Relaxed crystal structures

Mg9Hg8Br18 (P-31m), relaxed in r2SCAN:
{"group": "P-31m", "cell": {"a": 6.675, "c": 26.787}, "sites": [["Mg", "1a", 0, 0, 0], ["Mg", "2c", "1/3", "2/3", 0], ["Mg", "2e", 0, 0, 0.3784], ["Mg", "4h", "1/3", "2/3", 0.378], ["Hg", "2e", 0, 0, 0.189], ["Hg", "6k", 0.4999, 0, 0.1891], ["Br", "6k", 0.3328, 0, 0.0559], ["Br", "6k", 0.6677, 0, 0.3223], ["Br", "6k", 0.3338, 0, 0.434]]}

Mg9Hg8Br18 (P-3m1), relaxed in r2SCAN:
{"group": "P-3m1", "cell": {"a": 11.485, "c": 9.752}, "sites": [["Mg", "1a", 0, 0, 0], ["Mg", "2d", "1/3", "2/3", -0.0016], ["Mg", "6g", 0.3328, 0, 0], ["Hg", "6h", 0.3544, 0, 0.5], ["Hg", "2d", "1/3", "2/3", 0.4991], ["Br", "6i", 0.1111, 0.8889, 0.1547], ["Br", "6i", 0.4442, 0.5558, 0.1534], ["Br", "6i", 0.7779, 0.2221, 0.155]]}

Sr2MgSe2F2 (I4/mmm), relaxed in r2SCAN:
{"group": "I4/mmm", "cell": {"a": 4.264, "c": 15.964}, "sites": [["Mg", "2a", 0, 0, 0], ["F", "4c", 0, 0.5, 0], ["Se", "4e", 0, 0, 0.1641], ["Sr", "4e", 0, 0, 0.3612]]}

Mg3Te2I2 (P-3m1), relaxed in r2SCAN:
{"group": "P-3m1", "cell": {"a": 4.201, "c": 14.032}, "sites": [["Mg", "1a", 0, 0, 0], ["Mg", "2c", 0, 0, 0.2454], ["Te", "2d", "1/3", "2/3", 0.1222], ["I", "2d", "1/3", "2/3", 0.6368]]}

Ca2MgSe2F2 (R-3m), relaxed in r2SCAN:
{"group": "R-3m", "cell": {"a": 3.957, "c": 29.376}, "sites": [["Mg", "3a", 0, 0, 0], ["Se", "6c", 0, 0, 0.3854], ["Ca", "6c", 0, 0, 0.2197], ["F", "6c", 0, 0, 0.1405]]}

Mg3Se2I2 (R-3m), relaxed in r2SCAN:
{"group": "R-3m", "cell": {"a": 3.987, "c": 40.702}, "sites": [["Mg", "3a", 0, 0, 0], ["Mg", "6c", 0, 0, 0.4098], ["Se", "6c", 0, 0, 0.2951], ["I", "6c", 0, 0, 0.119]]}

Mg2ThS4 (Pnma), relaxed in r2SCAN:
{"group": "Pnma", "cell": {"a": 11.342, "b": 3.85, "c": 13.197}, "sites": [["Th", "4c", 0.7576, 0.25, 0.6616], ["Mg", "4c", 0.4192, 0.25, 0.1066], ["Mg", "4c", 0.438, 0.25, 0.6131], ["S", "4c", 0.2089, 0.25, 0.1791], ["S", "4c", 0.1265, 0.25, 0.4634], ["S", "4c", 0.5288, 0.25, 0.783], ["S", "4c", 0.4057, 0.25, 0.4257]]}
